CuHg4As3 (P-6m2)

CuHg4As3 was derived from CuZn4As3 (P-6m2; itself a randomly generated crystal) by replacing Zn by Hg.

Structure relaxed by PBEsol in the program GPAW. Relaxed separately: the machine-learned potential PET-OMat-S.

Computing times, on virtual CPUs of a shared server
Method | k-points | One run
PBEsol (GPAW) | 10×10×4 | 1.8 min on 4 CPUs
MS2 (VASP) | 10×10×4 | not given
PET-OMat-S | n/a | under 1 s on 1 CPU
One run is the wall time to compute the 8-atom cell from scratch, at fixed geometry with those k-points, plus any analysis of its bands, orbitals and charges, which differs between methods.

A machine-learned potential finds that this structure, once disturbed, distorts and gains at least 86 meV per atom. The density of states is a broadened average over interpolated bands, and can be 20% or more from the value at the Fermi level itself.

{"space_group": "P-6m2 (No. 187)", "abc_angstrom": [4.731, 4.731, 9.133], "angles": [90, 90, 120], "sites": [["Cu", "1f", 0.6667, 0.3333, 0.5], ["Hg", "1a", 0, 0, 0], ["Hg", "2h", 0.3333, 0.6667, 0.1956], ["Hg", "1b", 0, 0, 0.5], ["As", "2i", 0.6667, 0.3333, 0.1413], ["As", "1d", 0.3333, 0.6667, 0.5]]}

Property | Method and value
Formation energy (eV/atom) | PBEsol gives 0.228, PET-OMat-S gives 0.243
Volume per atom (Å³) | PBEsol gives 22.13, PET-OMat-S gives 24.03
Density of states at E_F (states/eV per atom) | PBEsol gives 0.38

It has no band gap in PBEsol.

At 0 K, PET-OMat-S finds a vibration that is very soft or unstable. In PBEsol it is unstable against its elements.